Relaxed structures from a DFT study of W (Im-3m); under a constant hydrostatic pressure of 4 GPa, in shear on (112) along [-1-11]

They can include metastable forms, forms that only their symmetry keeps from distorting, and reference structures, such as a clean host or a free molecule. Many lattices were held, and may come from another functional.

The crystal (W), relaxed in r2SCAN with the lattice free, under a hydrostatic pressure of 4 GPa:
{"group": "Im-3m", "cell": {"a": 3.154}, "sites": [["W", "2a", 0, 0, 0]]}

The crystal (W), relaxed in r2SCAN with its shear strain held at 1.4% and its other strains free, under a hydrostatic pressure of 4 GPa:
{"group": "C2/m", "cell": {"a": 3.174, "b": 4.463, "c": 2.719, "beta": 125.44}, "sites": [["W", "2a", 0, 0, 0]]}

The crystal (W), relaxed in r2SCAN with its shear strain held at 3.5% and its other strains free, under a hydrostatic pressure of 4 GPa:
{"group": "C2/m", "cell": {"a": 3.206, "b": 4.467, "c": 2.702, "beta": 125.79}, "sites": [["W", "2a", 0, 0, 0]]}

The crystal (W), relaxed in r2SCAN with its shear strain held at 7% and its other strains free, under a hydrostatic pressure of 4 GPa:
{"group": "C2/m", "cell": {"a": 3.262, "b": 4.473, "c": 2.681, "beta": 126.51}, "sites": [["W", "2a", 0, 0, 0]]}

The crystal (W), relaxed in r2SCAN with its shear strain held at 10.5% and its other strains free, under a hydrostatic pressure of 4 GPa:
{"group": "C2/m", "cell": {"a": 3.322, "b": 4.481, "c": 2.665, "beta": 127.41}, "sites": [["W", "2a", 0, 0, 0]]}

The crystal (W), relaxed in r2SCAN with its shear strain held at 14% and its other strains free, under a hydrostatic pressure of 4 GPa:
{"group": "C2/m", "cell": {"a": 3.383, "b": 4.491, "c": 2.656, "beta": 128.44}, "sites": [["W", "2a", 0, 0, 0]]}

The crystal (W), relaxed in r2SCAN with its shear strain held at 21% and its other strains free, under a hydrostatic pressure of 4 GPa:
{"group": "C2/m", "cell": {"a": 3.511, "b": 4.514, "c": 2.651, "beta": 130.78}, "sites": [["W", "2a", 0, 0, 0]]}

The crystal (W), relaxed in r2SCAN with its shear strain held at 19.25% and its other strains free, under a hydrostatic pressure of 4 GPa:
{"group": "C2/m", "cell": {"a": 3.479, "b": 4.509, "c": 2.651, "beta": 130.21}, "sites": [["W", "2a", 0, 0, 0]]}

The crystal (W), relaxed in r2SCAN with its shear strain held at 17.5% and its other strains free, under a hydrostatic pressure of 4 GPa:
{"group": "C2/m", "cell": {"a": 3.447, "b": 4.503, "c": 2.651, "beta": 129.59}, "sites": [["W", "2a", 0, 0, 0]]}

The crystal (W), relaxed in PBEsol with the lattice free, under a hydrostatic pressure of 4 GPa:
{"group": "Im-3m", "cell": {"a": 3.141}, "sites": [["W", "2a", 0, 0, 0]]}

The crystal (W), relaxed in PBEsol with its shear strain held at 1.4% and its other strains free, under a hydrostatic pressure of 4 GPa:
{"group": "C2/m", "cell": {"a": 3.161, "b": 4.444, "c": 2.708, "beta": 125.44}, "sites": [["W", "2a", 0, 0, 0]]}

The crystal (W), relaxed in PBEsol with its shear strain held at 3.5% and its other strains free, under a hydrostatic pressure of 4 GPa:
{"group": "C2/m", "cell": {"a": 3.193, "b": 4.447, "c": 2.691, "beta": 125.77}, "sites": [["W", "2a", 0, 0, 0]]}

The crystal (W), relaxed in PBEsol with its shear strain held at 7% and its other strains free, under a hydrostatic pressure of 4 GPa:
{"group": "C2/m", "cell": {"a": 3.249, "b": 4.452, "c": 2.67, "beta": 126.51}, "sites": [["W", "2a", 0, 0, 0]]}

The crystal (W), relaxed in PBEsol with its shear strain held at 10.5% and its other strains free, under a hydrostatic pressure of 4 GPa:
{"group": "C2/m", "cell": {"a": 3.309, "b": 4.457, "c": 2.656, "beta": 127.41}, "sites": [["W", "2a", 0, 0, 0]]}

The crystal (W), relaxed in PBEsol with its shear strain held at 14% and its other strains free, under a hydrostatic pressure of 4 GPa:
{"group": "C2/m", "cell": {"a": 3.371, "b": 4.465, "c": 2.646, "beta": 128.43}, "sites": [["W", "2a", 0, 0, 0]]}

The crystal (W), relaxed in PBEsol with its shear strain held at 21% and its other strains free, under a hydrostatic pressure of 4 GPa:
{"group": "C2/m", "cell": {"a": 3.501, "b": 4.479, "c": 2.643, "beta": 130.73}, "sites": [["W", "2a", 0, 0, 0]]}

The crystal (W), relaxed in PBEsol with its shear strain held at 19.25% and its other strains free, under a hydrostatic pressure of 4 GPa:
{"group": "C2/m", "cell": {"a": 3.469, "b": 4.475, "c": 2.643, "beta": 130.15}, "sites": [["W", "2a", 0, 0, 0]]}

The crystal (W), relaxed in PBEsol with its shear strain held at 17.5% and its other strains free, under a hydrostatic pressure of 4 GPa:
{"group": "C2/m", "cell": {"a": 3.436, "b": 4.472, "c": 2.643, "beta": 129.56}, "sites": [["W", "2a", 0, 0, 0]]}

The crystal (W), relaxed in RPBE with the lattice free, under a hydrostatic pressure of 4 GPa:
{"group": "Im-3m", "cell": {"a": 3.182}, "sites": [["W", "2a", 0, 0, 0]]}

The crystal (W), relaxed in RPBE with its shear strain held at 1.4% and its other strains free, under a hydrostatic pressure of 4 GPa:
{"group": "C2/m", "cell": {"a": 3.202, "b": 4.502, "c": 2.743, "beta": 125.45}, "sites": [["W", "2a", 0, 0, 0]]}

The crystal (W), relaxed in RPBE with its shear strain held at 3.5% and its other strains free, under a hydrostatic pressure of 4 GPa:
{"group": "C2/m", "cell": {"a": 3.234, "b": 4.505, "c": 2.727, "beta": 125.79}, "sites": [["W", "2a", 0, 0, 0]]}

The crystal (W), relaxed in RPBE with its shear strain held at 7% and its other strains free, under a hydrostatic pressure of 4 GPa:
{"group": "C2/m", "cell": {"a": 3.292, "b": 4.509, "c": 2.706, "beta": 126.53}, "sites": [["W", "2a", 0, 0, 0]]}

The crystal (W), relaxed in RPBE with its shear strain held at 10.5% and its other strains free, under a hydrostatic pressure of 4 GPa:
{"group": "C2/m", "cell": {"a": 3.353, "b": 4.514, "c": 2.691, "beta": 127.43}, "sites": [["W", "2a", 0, 0, 0]]}

The crystal (W), relaxed in RPBE with its shear strain held at 14% and its other strains free, under a hydrostatic pressure of 4 GPa:
{"group": "C2/m", "cell": {"a": 3.416, "b": 4.521, "c": 2.682, "beta": 128.45}, "sites": [["W", "2a", 0, 0, 0]]}

The crystal (W), relaxed in RPBE with its shear strain held at 21% and its other strains free, under a hydrostatic pressure of 4 GPa:
{"group": "C2/m", "cell": {"a": 3.548, "b": 4.535, "c": 2.679, "beta": 130.75}, "sites": [["W", "2a", 0, 0, 0]]}

The crystal (W), relaxed in RPBE with its shear strain held at 19.25% and its other strains free, under a hydrostatic pressure of 4 GPa:
{"group": "C2/m", "cell": {"a": 3.515, "b": 4.532, "c": 2.679, "beta": 130.17}, "sites": [["W", "2a", 0, 0, 0]]}

The crystal (W), relaxed in RPBE with its shear strain held at 17.5% and its other strains free, under a hydrostatic pressure of 4 GPa:
{"group": "C2/m", "cell": {"a": 3.481, "b": 4.529, "c": 2.678, "beta": 129.58}, "sites": [["W", "2a", 0, 0, 0]]}
